Relaxed structures: Pnma YScO3(100) on Cmc21 HfGeTe4(010)

2 cells of YScO3(100) on 2 of HfGeTe4(010), with [010] along [100]; the film is strained by +1.9% and +0.9% in the plane and −0.9% along its normal. The learned potential PET-MAD placed the film on the substrate, for up to three pairs of terminations. DFT then relaxed up to 6 Å on each side of the interface, with the rest of the substrate held and the rest of the film rigid, and the same atoms of each slab alone.

The strained slab of Pnma YScO3(100) alone (84 O, 28 Sc and 28 Y atoms), relaxed in r2SCAN+rVV10:
140
Lattice="7.9606 0 0 0 11.0356 0 0 0 32" pbc="T T F"
O 2.122 3.331 6.748
O 5.816 3.331 6.746
O 2.122 8.849 6.748
O 5.816 8.849 6.746
O 3.968 0.74 7.182
O 3.968 6.258 7.182
Y 7.949 3.973 7.438
Y 7.949 9.491 7.438
Sc 2.098 1.508 7.581
Sc 5.838 1.509 7.58
Sc 2.098 7.026 7.581
Sc 5.838 7.027 7.58
O 7.948 1.845 7.74
Y 3.969 4.159 7.708
O 7.948 7.363 7.74
Y 3.969 9.676 7.708
O 1.432 5.258 8.656
O 6.503 5.259 8.655
O 1.432 10.776 8.656
O 6.503 10.777 8.655
O 2.485 2.362 9.323
O 5.444 2.366 9.319
O 2.485 7.88 9.323
O 5.444 7.883 9.319
Y 7.949 1.172 9.982
O 3.967 4.814 9.972
Y 7.949 6.69 9.982
O 3.967 10.332 9.972
Sc 1.999 4.119 10.333
Sc 5.936 4.12 10.33
Sc 1.999 9.637 10.333
Sc 5.936 9.637 10.33
O 7.948 3.397 10.539
O 7.948 8.915 10.539
Y 3.967 1.434 10.708
Y 3.967 6.952 10.708
O 1.424 0.235 11.474
O 6.507 0.236 11.473
O 1.424 5.753 11.474
O 6.507 5.754 11.473
O 2.528 3.021 12.066
O 5.424 3.021 12.069
O 2.528 8.539 12.066
O 5.424 8.538 12.069
O 3.963 0.613 12.844
Y 7.941 4.189 12.83
O 3.963 6.131 12.844
Y 7.941 9.707 12.83
Sc 1.976 1.329 13.168
Sc 5.957 1.328 13.168
Sc 1.976 6.847 13.168
Sc 5.957 6.846 13.168
O 7.949 2.041 13.491
Y 3.974 3.986 13.502
O 7.949 7.559 13.491
Y 3.974 9.504 13.502
O 1.427 5.154 14.267
O 6.491 5.151 14.264
O 1.427 10.672 14.267
O 6.491 10.669 14.264
O 2.51 2.393 14.902
O 5.407 2.392 14.9
O 2.51 7.911 14.902
O 5.407 7.91 14.9
Y 7.953 1.224 15.665
O 3.97 4.798 15.675
Y 7.953 6.742 15.665
O 3.97 10.316 15.675
Sc 1.977 4.086 15.998
Sc 5.959 4.085 15.998
Sc 1.977 9.604 15.998
Sc 5.959 9.603 15.998
Y 3.96 1.43 16.335
O 7.944 3.371 16.322
Y 3.96 6.948 16.335
O 7.944 8.889 16.322
O 1.443 0.262 17.097
O 6.51 0.259 17.102
O 1.443 5.78 17.097
O 6.51 5.777 17.102
O 2.528 3.021 17.73
O 5.424 3.021 17.733
O 2.528 8.539 17.73
O 5.424 8.538 17.733
O 3.963 0.613 18.508
Y 7.941 4.189 18.494
O 3.963 6.131 18.508
Y 7.941 9.707 18.494
Sc 1.976 1.329 18.832
Sc 5.957 1.328 18.832
Sc 1.976 6.847 18.832
Sc 5.957 6.846 18.832
O 7.949 2.041 19.156
Y 3.974 3.986 19.167
O 7.949 7.559 19.156
Y 3.974 9.504 19.167
O 1.427 5.154 19.932
O 6.491 5.151 19.928
O 1.427 10.672 19.932
O 6.491 10.669 19.928
O 2.528 2.419 20.519
O 5.406 2.42 20.519
O 2.528 7.937 20.519
O 5.406 7.938 20.519
Y 7.947 1.22 21.299
Y 7.947 6.738 21.299
O 3.964 4.775 21.434
O 3.964 10.293 21.434
Sc 1.955 4.052 21.662
Sc 5.977 4.052 21.666
Sc 1.955 9.57 21.662
Sc 5.977 9.57 21.666
Y 3.966 1.485 22.011
O 7.945 3.361 22.026
Y 3.966 7.003 22.011
O 7.945 8.879 22.026
O 1.464 0.288 22.681
O 6.465 0.29 22.678
O 1.464 5.805 22.681
O 6.465 5.808 22.678
O 2.527 2.914 23.336
O 5.402 2.914 23.335
O 2.527 8.432 23.336
O 5.402 8.432 23.335
O 3.966 0.794 24.246
O 3.966 6.312 24.246
Y 7.948 4.003 24.299
Y 7.948 9.521 24.299
Sc 1.86 1.136 24.421
Sc 6.073 1.136 24.42
Sc 1.86 6.654 24.421
Sc 6.073 6.654 24.42
Y 3.965 4.19 24.561
Y 3.965 9.708 24.561
O 7.947 1.901 24.813
O 7.947 7.419 24.813
O 1.837 4.83 25.26
O 6.096 4.83 25.255
O 1.837 10.348 25.26
O 6.096 10.347 25.255
